Relaxed surfaces of HfTi2N3 (Immm)

Miller indices refer to the conventional cell with roughly a = 3.1 Å, b = 9.2 Å, c = 4.3 Å. A slab's termination, or an adsorbate's site, needn't be the most stable one. Unless it was free, the lattice is the bulk crystal's, which may come from another functional.

A (130) slab (5 Hf, 15 N and 10 Ti atoms), relaxed in r2SCAN:
30
Lattice="4.3465 0 0 -2.1732 6.5255 0 0 0 23.7586" pbc="T T F"
N 2.173 0.037 7.497
N 0 2.142 7.488
N 2.173 4.354 7.464
Hf 0 4.374 7.571
Ti 0 0.03 7.689
Ti 2.173 2.11 7.688
Hf 0 2.18 9.725
N 2.173 2.18 9.723
N 0 4.375 9.684
Ti 2.173 4.387 9.71
Ti 0 6.5 9.688
N 2.173 6.505 9.695
N 2.173 4.323 11.84
Hf 0 0 11.879
N 2.173 0 11.879
N 0 2.203 11.918
Ti 2.173 2.196 11.898
Ti 0 4.33 11.861
Ti 0 2.139 14.049
N 0 4.346 14.036
Hf 2.173 4.346 14.033
N 0 0.021 14.064
Ti 2.173 0.025 14.071
N 2.173 2.151 14.074
Ti 0 4.416 16.07
Ti 2.173 6.496 16.07
Hf 2.173 2.152 16.188
N 0 2.172 16.294
N 2.173 4.384 16.271
N 0 6.488 16.262

A (001) slab (5 Hf, 15 N and 10 Ti atoms), relaxed in r2SCAN:
30
Lattice="3.0766 0 0 0 9.2271 0 0 0 23.693" pbc="T T F"
N 1.538 1.582 7.453
N 1.538 4.614 7.459
N 1.538 7.645 7.453
Hf 0 0 7.567
Ti 0 3.098 7.653
Ti 0 6.13 7.653
N 0 0 9.64
Ti 1.538 1.585 9.668
N 0 3.039 9.7
Hf 1.538 4.614 9.697
N 0 6.188 9.7
Ti 1.538 7.642 9.668
Hf 0 0 11.846
N 1.538 1.565 11.846
Ti 0 3.023 11.846
N 1.538 4.614 11.846
Ti 0 6.205 11.846
N 1.538 7.662 11.846
Ti 1.538 1.585 14.025
N 0 3.039 13.993
Hf 1.538 4.614 13.996
N 0 6.188 13.993
Ti 1.538 7.642 14.025
N 0 0 14.053
Ti 0 3.098 16.04
Ti 0 6.13 16.04
Hf 0 0 16.126
N 1.538 1.582 16.24
N 1.538 4.614 16.234
N 1.538 7.645 16.24

A (150) slab (7 Hf, 21 N and 14 Ti atoms), relaxed in r2SCAN:
42
Lattice="4.3465 0 0 -2.1732 8.9691 0 0 0 25.6207" pbc="T T F"
N 0 6.015 7.475
Ti 2.173 6.116 7.693
N 2.173 8.054 8.008
Hf 0 8.053 8.15
N 2.173 1.162 8.6
Ti 0 1.06 8.79
N 0 3.092 9.135
Ti 2.173 3.018 9.283
Hf 0 5.199 9.457
N 2.173 5.265 9.527
N 0 7.419 10.154
Ti 2.173 7.419 10.194
N 0 0.538 10.717
Ti 2.173 0.557 10.732
Hf 0 2.688 11.322
N 2.173 2.655 11.286
Ti 2.173 4.789 11.64
N 0 4.791 11.749
Ti 0 6.823 12.222
N 2.173 6.846 12.21
Hf 0 0 12.81
N 2.173 0 12.81
N 0 2.124 13.411
Ti 2.173 2.146 13.399
N 2.173 4.178 13.872
Ti 0 4.18 13.98
N 0 6.314 14.335
Hf 2.173 6.281 14.299
Ti 0 8.412 14.888
N 2.173 8.431 14.903
Ti 0 1.55 15.426
N 2.173 1.55 15.467
N 0 3.704 16.094
Hf 2.173 3.77 16.164
Ti 0 5.951 16.337
N 2.173 5.877 16.486
Ti 2.173 7.909 16.83
N 0 7.807 17.021
Hf 2.173 0.916 17.471
N 0 0.915 17.613
Ti 0 2.854 17.928
N 2.173 2.954 18.146
